Relaxed structures: HgScAlSe2Te2

In HgScAlSe2Te2, every Hg atom was replaced by Cu, Zn or Cd. Each began in the structure of HgScAlSe2Te2, and the atoms and the lattice relaxed within its symmetry.

HgScAlSe2Te2 (C2), relaxed in r2SCAN (VASP):
{"group": "C2", "cell": {"a": 8.391, "b": 12.028, "c": 6.054, "beta": 133.79}, "sites": [["Al", "2a", 0, 0.4841, 0], ["Hg", "2a", 0, 0.0042, 0], ["Sc", "2b", 0, 0.2621, 0.5], ["Se", "4c", 0.238, 0.3672, 0.014], ["Te", "4c", 0.2076, 0.6261, 0.4558]]}

CuScAlSe2Te2 (C2), unstable to distortion according to a learned potential, relaxed in PBEsol (VASP):
{"group": "C2", "cell": {"a": 7.22, "b": 11.95, "c": 5.309, "beta": 127.69}, "sites": [["Al", "2a", 0, 0.5044, 0], ["Cu", "2a", 0, 0.0159, 0], ["Sc", "2b", 0, 0.2058, 0.5], ["Se", "4c", 0.2104, 0.6363, 0.9264], ["Te", "4c", 0.2246, 0.8822, 0.4786]]}

ZnScAlSe2Te2 (C2), relaxed in PBEsol (VASP):
{"group": "C2", "cell": {"a": 7.968, "b": 11.992, "c": 5.73, "beta": 133.18}, "sites": [["Al", "2a", 0, 0.5094, 0], ["Sc", "2b", 0, 0.2343, 0.5], ["Se", "4c", 0.2271, 0.6283, 0.9633], ["Te", "4c", 0.2298, 0.8771, 0.504], ["Zn", "2a", 0, 0.0086, 0]]}

CdScAlSe2Te2 (C2), relaxed in PBEsol (VASP):
{"group": "C2", "cell": {"a": 8.259, "b": 11.789, "c": 5.972, "beta": 133.66}, "sites": [["Al", "2a", 0, 0.4893, 0], ["Cd", "2a", 0, 0.9939, 0], ["Sc", "2b", 0, 0.2644, 0.5], ["Se", "4c", 0.2458, 0.3651, 0.028], ["Te", "4c", 0.21, 0.6295, 0.4687]]}
